Relaxed surfaces of CaTl2 (P63/mmc)

Miller indices refer to the conventional cell with roughly a = 5.0 Å, c = 7.8 Å. A slab's termination, or an adsorbate's site, needn't be the most stable one. Unless it was free, the lattice is the bulk crystal's, which may come from another functional.

A (10-12) slab (10 Ca and 20 Tl atoms), relaxed in r2SCAN+rVV10:
30
Lattice="4.9637 0 0 0 11.6937 0 0 0 28.2502" pbc="T T F"
Tl 0 7.97 7.664
Tl 2.482 2.336 8.122
Ca 0 4.437 8.341
Ca 2.482 10.122 8.293
Tl 0 0.742 8.746
Tl 2.482 6.744 8.885
Tl 0 9.818 10.369
Tl 2.482 4.572 11.009
Tl 0 2.884 11.177
Ca 0 6.721 11.248
Ca 2.482 0.796 11.305
Tl 2.482 9.396 12.007
Tl 2.482 6.737 13.34
Tl 0 1.452 13.843
Ca 2.482 3.558 14.137
Ca 0 9.4 14.113
Tl 2.482 11.506 14.407
Tl 0 6.221 14.91
Tl 0 3.562 16.243
Ca 0 0.468 16.946
Ca 2.482 6.237 17.002
Tl 2.482 10.074 17.073
Tl 0 8.387 17.242
Tl 2.482 3.141 17.882
Tl 0 6.215 19.365
Tl 2.482 0.522 19.504
Ca 2.482 8.521 19.909
Ca 0 2.836 19.957
Tl 0 10.622 20.128
Tl 2.482 4.988 20.587

A (21-32) slab (14 Ca and 28 Tl atoms), relaxed in r2SCAN+rVV10 with the first 16 atoms held:
42
Lattice="9.3524 0 0 -4.0835 12.0294 0 0 0 24.8525" pbc="T T F"
Tl 2.287 1.047 10.828
Ca 6.948 5.149 10.923
Ca 4.907 11.164 10.923
Tl 4.3 3.237 11.018
Tl 1.562 9.557 11.329
Tl -0.377 2.213 12.02
Tl 6.238 8.533 12.331
Ca 5.631 0.606 12.426
Ca 3.589 6.621 12.426
Tl -1.101 10.723 12.521
Tl 0.245 5.013 12.833
Tl 3.575 9.699 13.523
Tl 4.921 3.989 13.835
Ca 2.272 2.077 13.93
Ca 0.23 8.092 13.93
Tl 6.934 6.18 14.024
Tl 6.529 4.451 7.579
Tl 4.708 10.289 7.793
Tl 0.98 0.799 8.021
Tl -0.945 6.842 7.996
Ca 4.19 2.056 8.125
Ca 2.273 8.173 8.179
Tl 1.845 11.353 8.795
Tl 3.636 5.413 9.031
Ca 0.809 3.796 9.302
Tl 5.648 7.723 9.331
Ca -1.206 9.92 9.292
Tl 7.294 1.958 9.484
Tl 0.745 6.772 10.547
Tl 8.475 0.454 14.305
Tl 1.927 5.268 15.369
Tl -0.511 11.533 15.522
Ca -0.941 3.43 15.551
Ca -3.009 9.336 15.561
Tl 5.585 1.813 15.821
Tl 3.292 7.903 16.057
Ca 5.031 5.17 16.728
Ca 2.864 11.083 16.673
Tl -1.112 6.427 16.832
Tl 0.813 0.385 16.856
Tl 0.429 8.967 17.06
Tl 2.692 2.776 17.274

A (11-20) slab (10 Ca and 20 Tl atoms), relaxed in r2SCAN+rVV10:
30
Lattice="7.9265 0 0 0 8.5974 0 0 0 24.9474" pbc="T T F"
Tl 4.168 1.521 7.111
Tl 7.722 1.521 7.111
Tl 0.205 7.076 7.111
Tl 3.759 7.076 7.111
Ca 1.982 4.142 7.597
Ca 5.945 4.455 7.597
Ca 1.982 0.158 9.813
Ca 5.945 8.439 9.813
Tl 4.315 2.797 9.93
Tl 7.574 2.797 9.93
Tl 0.352 5.8 9.93
Tl 3.611 5.8 9.93
Tl 0.408 1.429 12.474
Tl 3.555 1.429 12.474
Ca 1.982 4.32 12.474
Ca 5.945 4.277 12.474
Tl 4.371 7.168 12.474
Tl 7.519 7.168 12.474
Tl 4.315 2.797 15.017
Tl 7.574 2.797 15.017
Tl 0.352 5.8 15.017
Tl 3.611 5.8 15.017
Ca 1.982 0.158 15.135
Ca 5.945 8.439 15.135
Ca 1.982 4.142 17.351
Ca 5.945 4.455 17.351
Tl 4.168 1.521 17.836
Tl 7.722 1.521 17.836
Tl 0.205 7.076 17.836
Tl 3.759 7.076 17.836

A (11-24) slab (14 Ca and 28 Tl atoms), relaxed in r2SCAN+rVV10:
42
Lattice="8.5974 0 0 0 12.7036 0 0 0 24.953" pbc="T T F"
Tl 5.792 2.915 7.825
Tl 2.806 9.267 7.825
Ca 4.434 5.917 7.985
Ca 4.163 12.269 7.985
Tl 2.792 3.086 8.075
Tl 5.805 9.438 8.075
Tl 7.121 0.523 9.073
Tl 1.477 6.875 9.073
Ca 8.53 3.856 9.244
Ca 0.067 10.208 9.244
Tl 1.454 0.752 9.515
Tl 7.143 7.104 9.515
Tl 5.731 4.589 10.628
Tl 2.866 10.941 10.628
Ca 4.318 1.718 11.023
Ca 4.28 8.069 11.023
Tl 2.817 5.183 11.182
Tl 5.781 11.535 11.182
Tl 1.384 2.702 12.009
Tl 7.213 9.054 12.009
Ca 8.574 6.182 12.476
Ca 0.023 12.534 12.476
Tl 7.213 3.311 12.944
Tl 1.384 9.663 12.944
Tl 5.781 0.829 13.771
Tl 2.817 7.181 13.771
Ca 4.28 4.295 13.929
Ca 4.318 10.647 13.929
Tl 2.866 1.423 14.325
Tl 5.731 7.775 14.325
Tl 7.143 5.261 15.438
Tl 1.454 11.613 15.438
Ca 0.067 2.157 15.709
Ca 8.53 8.508 15.709
Tl 1.477 5.489 15.88
Tl 7.121 11.841 15.88
Tl 5.805 2.926 16.878
Tl 2.792 9.278 16.878
Ca 4.163 0.095 16.968
Ca 4.434 6.447 16.968
Tl 2.806 3.098 17.128
Tl 5.792 9.45 17.128

A (10-11) slab (8 Ca and 16 Tl atoms), relaxed in r2SCAN+rVV10 with the first 10 atoms held:
24
Lattice="4.9637 0 0 2.4818 9.0171 0 0 0 30.0159" pbc="T T F"
Tl 2.482 6.646 11.799
Tl 4.964 5.241 12.668
Ca 2.482 3.177 13.178
Tl 4.964 0.391 13.297
Tl 2.482 0.429 14.948
Ca 2.482 6.66 15.068
Tl 4.964 4.596 15.578
Tl 2.482 3.191 16.446
Ca 4.964 1.127 16.957
Tl 4.964 7.358 17.076
Tl 4.965 8.424 7.74
Ca 4.965 1.312 7.911
Tl 2.485 7.155 8.844
Tl 2.483 2.79 9.312
Ca 4.966 5.208 9.449
Tl 4.964 2.45 11.132
Ca 4.964 8.798 11.184
Tl 2.482 7.335 18.735
Ca 4.96 4.607 18.768
Tl 2.477 2.549 19.503
Tl 4.961 1.112 20.49
Ca 4.961 8.016 20.667
Tl 2.482 5.355 21.037
Tl 4.964 3.797 22.331

A (10-13) slab (10 Ca and 20 Tl atoms), relaxed in r2SCAN+rVV10:
30
Lattice="4.9637 0 0 2.4818 15.1373 0 0 0 26.224" pbc="T T F"
Tl 4.964 2.446 8.262
Ca 4.964 5.606 8.3
Tl 4.964 9.059 8.586
Ca 2.482 11.081 9.107
Tl 4.964 13.102 9.066
Tl 2.482 7.479 9.334
Tl 2.482 14.709 9.495
Tl 2.482 4.429 9.912
Ca 2.482 1.282 10.456
Tl 4.964 3.982 11.598
Tl 4.964 11.086 11.581
Ca 4.964 7.148 11.666
Tl 2.482 9.319 11.942
Tl 4.964 1.099 12.378
Ca 2.482 13.034 12.509
Ca 2.482 3.569 13.715
Tl 2.482 0.366 13.846
Tl 2.482 7.283 14.282
Tl 4.964 5.516 14.643
Ca 4.964 9.455 14.558
Tl 4.964 12.621 14.626
Ca 4.964 0.183 15.768
Tl 2.482 12.174 16.312
Tl 2.482 1.893 16.729
Tl 2.482 9.123 16.89
Ca 2.482 5.521 17.117
Tl 4.964 3.501 17.157
Tl 4.964 7.544 17.638
Ca 4.964 10.996 17.924
Tl 4.964 14.156 17.962

A (21-31) slab (14 Ca and 28 Tl atoms), relaxed in r2SCAN+rVV10 with the first 15 atoms held:
42
Lattice="9.3524 0 0 2.7663 11.3618 0 0 0 25.9465" pbc="T T F"
Tl 6.37 2.608 11.059
Tl 8.412 7.045 11.324
Ca 9.122 10.709 11.274
Tl 10.425 4.959 12.02
Ca 0.362 1.294 12.07
Tl 3.114 9.395 12.285
Tl 3.736 6.502 12.651
Ca 3.721 3.241 12.866
Tl 5.777 10.939 12.916
Tl 7.79 8.853 13.611
Ca 7.08 5.188 13.662
Tl 7.066 1.927 13.877
Tl 10.453 10.397 14.242
Tl 9.729 3.471 14.508
Ca 10.439 7.136 14.457
Tl 5.716 10.205 7.526
Tl 6.105 6.827 7.738
Tl 8.678 11.356 7.912
Ca 4.962 3.249 8.325
Tl 8.894 8.295 8.537
Tl 8.517 1.621 8.978
Ca 8.461 4.826 9.069
Tl 2.601 10.028 9.19
Tl 1.915 3.342 9.473
Ca 2.467 6.8 9.672
Tl 3.595 0.902 10.227
Tl 5.652 5.532 10.582
Ca 5.769 8.78 10.608
Ca 4.429 9.086 15.175
Tl 2.332 1.223 15.259
Tl 4.325 5.782 15.471
Tl 5.182 2.798 16.122
Tl 7.142 7.487 16.193
Ca 7.776 10.872 16.157
Ca 8.321 1.731 16.816
Tl 8.915 5.137 17.078
Tl 11.178 9.84 17.238
Ca 2.336 3.576 17.332
Tl 2.306 6.869 17.583
Tl 1.638 0.215 18.093
Ca 5.884 5.357 18.107
Tl 5.009 8.57 18.496
